Crystal record: BeZn3TeS3 (Ima2)

BeZn3TeS3 was built from BeZn3Te4 (P-43m; itself a constructed crystal) by replacing 75% of the Te by S in an ordered pattern, then rearranging the S and Te atoms into a pattern of space group Cc.

Method
The geometry is from r2SCAN (VASP, 450 eV cutoff) under symmetry constraints. Single-point runs followed with the hybrid HSE06 (VASP).

Computing times, on virtual CPUs of a shared Intel Xeon server
Method | k-points | One run
r2SCAN (VASP) | 4×4×4 | 4.1 min on 8 CPUs
HSE06 (VASP) | 2×2×2 | 4.6 min on 8 CPUs
r2SCAN0 (VASP) | 2×2×2 | 5.2 min on 8 CPUs
One run is the wall time to compute the 16-atom cell from scratch, at fixed geometry with those k-points, plus any analysis of its bands, orbitals and charges, which differs between methods.

Spin-orbit coupling is left out of the properties listed below, though the crystal holds Te. The formation energy's elemental references include the S8 molecule. Optical values are for the mean permittivity over polarisations, from direct transitions, broadened by 0.1 eV or more, and lack excitons, local fields and phonons. They have a k-mesh of their own (6×6×6), which can leave them a few per cent off. For HSE06 they come from the transitions of r2SCAN, all moved by the difference between the direct gaps, which can jump by a few tenths of an eV where that gap changes its k-point or its bands. The onset of absorption is not the band gap. In tests on known crystals, it was typically 23% too low in PBEsol and 8% too low in r2SCAN, but 9% too high with the hybrid HSE06.

Structure
The crystal is orthorhombic (Ima2). Its primitive cell in POSCAR format:
BeZn3TeS3
1.0
5.4612 5.4402 -0.0132
0.0132 -5.4402 -5.4612
-5.4612 5.4402 0.0132
Be Zn S Te
2 6 6 2
Direct
0.0245 0.0158 0.0087
0.4929 0.9842 0.5087
0.0023 0.5 0.0023
0.4807 0.5 0.4807
0.0252 0.5184 0.5068
0.4884 0.4816 0.0068
0.4807 0 0.9807
0.0023 0 0.5023
0.1162 0.7626 0.8829
0.6203 0.7667 0.3829
0.1179 0.2343 0.8836
0.1492 0.7657 0.3836
0.1162 0.2333 0.3536
0.6203 0.2374 0.8536
0.6216 0.2402 0.3814
0.6412 0.7598 0.8814

Stability
At 0 K, the machine-learned potential PET-MAD-S 1.6 finds no imaginary vibration at the zone centre. In r2SCAN another ordering, of space group R3m, lies 8 meV/atom lower.

Properties
Property | r2SCAN | HSE06
Band gap (eV) | 1.40 | 1.90
Formation energy (eV/atom) | −0.831 | n/a
Volume per atom (Å³) | 20.28 | n/a
Onset of strong absorption (10 per μm), in eV | 3.71 | 4.16

In r2SCAN the gap is direct in this ordered cell; the valence edge is mainly Te p; the conduction edge is mainly Zn s and S s. r2SCAN0 typically makes a semiconductor's gap 0.7 eV too wide. The hybrid r2SCAN0 in the program VASP disagrees on the band gap, giving 2.85 eV. LDA+U in the program VASP disagrees on the volume per atom, giving 18.73 Å³.